Relaxed crystal structures

BaTiO (P4/nmm), relaxed in r2SCAN:
{"group": "P4/nmm", "origin": 2, "cell": {"a": 3.65, "c": 11.288}, "sites": [["Ba", "2c", 0.25, 0.25, 0.207], ["Ti", "2c", 0.25, 0.25, 0.5625], ["O", "2c", 0.25, 0.25, 0.7265]]}

BaTiO (I4/mmm), relaxed in r2SCAN:
{"group": "I4/mmm", "cell": {"a": 3.955, "c": 45.729}, "sites": [["Ti", "4c", 0, 0.5, 0], ["Ti", "4e", 0, 0, 0.056], ["Ti", "4e", 0, 0, 0.4594], ["O", "4e", 0, 0, 0.0981], ["Ba", "4e", 0, 0, 0.398], ["Ba", "4e", 0, 0, 0.1606], ["O", "4e", 0, 0, 0.3395], ["Ba", "4e", 0, 0, 0.2799], ["O", "4e", 0, 0, 0.2194]]}

BaTiO (Cmcm), relaxed in r2SCAN:
{"group": "Cmcm", "cell": {"a": 4.191, "b": 91.708, "c": 4.066}, "sites": [["O", "4c", 0, 0.0129, 0.25], ["Ti", "4c", 0, 0.9897, 0.25], ["Ti", "4c", 0, 0.511, 0.25], ["O", "4c", 0, 0.5342, 0.25], ["Ti", "4c", 0, 0.0357, 0.25], ["Ti", "4c", 0, 0.4637, 0.25], ["Ti", "4c", 0, 0.942, 0.25], ["O", "4c", 0, 0.0574, 0.25], ["O", "4c", 0, 0.4421, 0.25], ["O", "4c", 0, 0.919, 0.25], ["Ba", "4c", 0, 0.5766, 0.25], ["Ba", "4c", 0, 0.8919, 0.25], ["Ba", "4c", 0, 0.6487, 0.25], ["Ba", "4c", 0, 0.8109, 0.25], ["Ba", "4c", 0, 0.7297, 0.25]]}

BaTiO (P2), relaxed in r2SCAN:
{"group": "P2", "cell": {"a": 5.153, "b": 14.891, "c": 23.761, "beta": 95.55}, "sites": [["Ba", "1a", 0, 0, 0], ["Ba", "1a", 0, 0.4963, 0], ["Ba", "1c", 0.5, 0.2475, 0], ["Ba", "1c", 0.5, 0.7494, 0], ["Ba", "2e", 0.0616, 0.7337, 0.1527], ["Ba", "2e", 0.0795, 0.2353, 0.1514], ["Ba", "2e", 0.1308, 0.0156, 0.3206], ["Ba", "2e", 0.1358, 0.4808, 0.32], ["Ba", "2e", 0.3027, 0.2481, 0.681], ["Ba", "2e", 0.398, 0.7466, 0.6779], ["Ba", "2e", 0.4321, 0.4893, 0.8489], ["Ba", "2e", 0.4324, 0.9844, 0.8489], ["Ti", "2e", 0.1852, 0.2461, 0.5457], ["Ti", "2e", 0.1877, 0.643, 0.5491], ["Ti", "2e", 0.1877, 0.8496, 0.5491], ["Ti", "2e", 0.198, 0.0475, 0.552], ["Ti", "2e", 0.1986, 0.4452, 0.5523], ["Ti", "2e", 0.298, 0.7463, 0.4479], ["Ti", "2e", 0.3091, 0.1482, 0.4497], ["Ti", "2e", 0.3086, 0.3443, 0.4496], ["Ti", "2e", 0.3144, 0.549, 0.453], ["Ti", "2e", 0.3144, 0.9437, 0.4529], ["O", "2e", 0.038, 0.5452, 0.593], ["O", "2e", 0.0384, 0.9473, 0.5931], ["O", "2e", 0.0442, 0.1452, 0.5974], ["O", "2e", 0.0442, 0.3474, 0.5972], ["O", "2e", 0.0526, 0.7463, 0.5928], ["O", "2e", 0.4503, 0.0453, 0.4066], ["O", "2e", 0.45, 0.4473, 0.4066], ["O", "2e", 0.459, 0.6481, 0.4055], ["O", "2e", 0.4592, 0.8443, 0.4056], ["O", "2e", 0.4641, 0.2463, 0.4073]]}

BaTiO (P-1), relaxed in r2SCAN:
{"group": "P-1", "cell": {"a": 5.208, "b": 5.939, "c": 43.931, "alpha": 90.11, "beta": 90.14, "gamma": 90.14}, "sites": [["O", "1a", 0, 0, 0], ["O", "1c", 0, 0.5, 0], ["Ti", "2i", 0.6744, 0.4998, 0.0283], ["Ti", "2i", 0.668, 0.0002, 0.0288], ["Ti", "2i", 0.1639, 0.248, 0.0281], ["Ti", "2i", 0.1644, 0.7529, 0.028], ["Ti", "2i", 0.3445, 0.5014, 0.0781], ["Ti", "2i", 0.3381, 0.0018, 0.081], ["Ti", "2i", 0.841, 0.2533, 0.0805], ["Ti", "2i", 0.8417, 0.7495, 0.0801], ["O", "2i", 0.0104, 0.5023, 0.1035], ["O", "2i", 0.0045, 1.0021, 0.1054], ["O", "2i", 0.5041, 0.2531, 0.1065], ["O", "2i", 0.5036, 0.7494, 0.1067], ["Ba", "2i", 0.7133, 0.9929, 0.1508], ["Ba", "2i", 0.2614, 0.5004, 0.1509], ["Ti", "2i", 0.2433, 1.0031, 0.2187], ["Ba", "2i", 0.7576, 0.5037, 0.2187], ["O", "2i", 0.4351, 0.1977, 0.1959], ["O", "2i", 0.0592, 0.8236, 0.1928], ["O", "2i", 0.4348, 0.809, 0.2424], ["O", "2i", 0.0459, 0.1837, 0.2435], ["Ba", "2i", 0.7421, 0.9971, 0.2843], ["Ba", "2i", 0.2466, 0.4978, 0.2853], ["Ba", "2i", 0.7475, 0.4983, 0.3709], ["Ba", "2i", 0.2471, -0.0017, 0.3735], ["Ba", "2i", 0.7492, -0.0007, 0.4578], ["Ba", "2i", 0.2491, 0.4994, 0.4569]]}

BaTiO (Cmcm), relaxed in r2SCAN:
{"group": "Cmcm", "cell": {"a": 4.196, "b": 183.313, "c": 4.029}, "sites": [["O", "4c", 0, 0.0066, 0.25], ["Ti", "4c", 0, 0.9949, 0.25], ["Ti", "4c", 0, 0.5056, 0.25], ["O", "4c", 0, 0.517, 0.25], ["Ti", "4c", 0, 0.018, 0.25], ["Ti", "4c", 0, 0.4815, 0.25], ["O", "4c", 0, 0.4699, 0.25], ["Ti", "4c", 0, 0.9709, 0.25], ["Ti", "4c", 0, 0.5287, 0.25], ["O", "4c", 0, 0.9593, 0.25], ["Ti", "4c", 0, 0.042, 0.25], ["Ti", "4c", 0, 0.4584, 0.25], ["Ti", "4c", 0, 0.5528, 0.25], ["O", "4c", 0, 0.0527, 0.25], ["O", "4c", 0, 0.4475, 0.25], ["Ba", "4c", 0, 0.9368, 0.25], ["O", "4c", 0, 0.5639, 0.25], ["Ti", "4c", 0, 0.5742, 0.25], ["O", "4c", 0, 0.0745, 0.25], ["O", "4c", 0, 0.4255, 0.25], ["Ba", "4c", 0, 0.9161, 0.25], ["O", "4c", 0, 0.5857, 0.25], ["Ba", "4c", 0, 0.5992, 0.25], ["Ba", "4c", 0, 0.8805, 0.25], ["Ba", "4c", 0, 0.6393, 0.25], ["Ba", "4c", 0, 0.8404, 0.25], ["Ba", "4c", 0, 0.6798, 0.25], ["Ba", "4c", 0, 0.8, 0.25], ["Ba", "4c", 0, 0.7201, 0.25], ["Ba", "4c", 0, 0.7599, 0.25]]}

BaTiO (P4/nmm), relaxed in r2SCAN:
{"group": "P4/nmm", "origin": 2, "cell": {"a": 3.858, "c": 8.422}, "sites": [["Ba", "2c", 0.25, 0.25, 0.1653], ["Ti", "2c", 0.25, 0.25, 0.5757], ["O", "2c", 0.25, 0.25, 0.8038]]}

BaTiO (P-1), relaxed in r2SCAN:
{"group": "P-1", "cell": {"a": 5.212, "b": 6.027, "c": 20.184, "alpha": 94.48, "beta": 90.71, "gamma": 89.98}, "sites": [["Ba", "2i", 0.0036, 0.2742, 0.0927], ["Ba", "2i", 0.0308, 0.8255, 0.2897], ["Ba", "2i", 0.4834, 0.325, 0.2868], ["Ba", "2i", 0.4913, 0.226, 0.9079], ["Ti", "2i", 0.0855, 0.3953, 0.5583], ["Ti", "2i", 0.0892, 0.8859, 0.5573], ["Ti", "2i", 0.4088, 0.3596, 0.4461], ["Ti", "2i", 0.42, 0.8585, 0.4396], ["O", "2i", 0.2434, 0.0968, 0.3864], ["O", "2i", 0.2459, 0.1527, 0.6088], ["O", "2i", 0.2459, 0.5954, 0.3853], ["O", "2i", 0.2582, 0.6537, 0.6074]]}
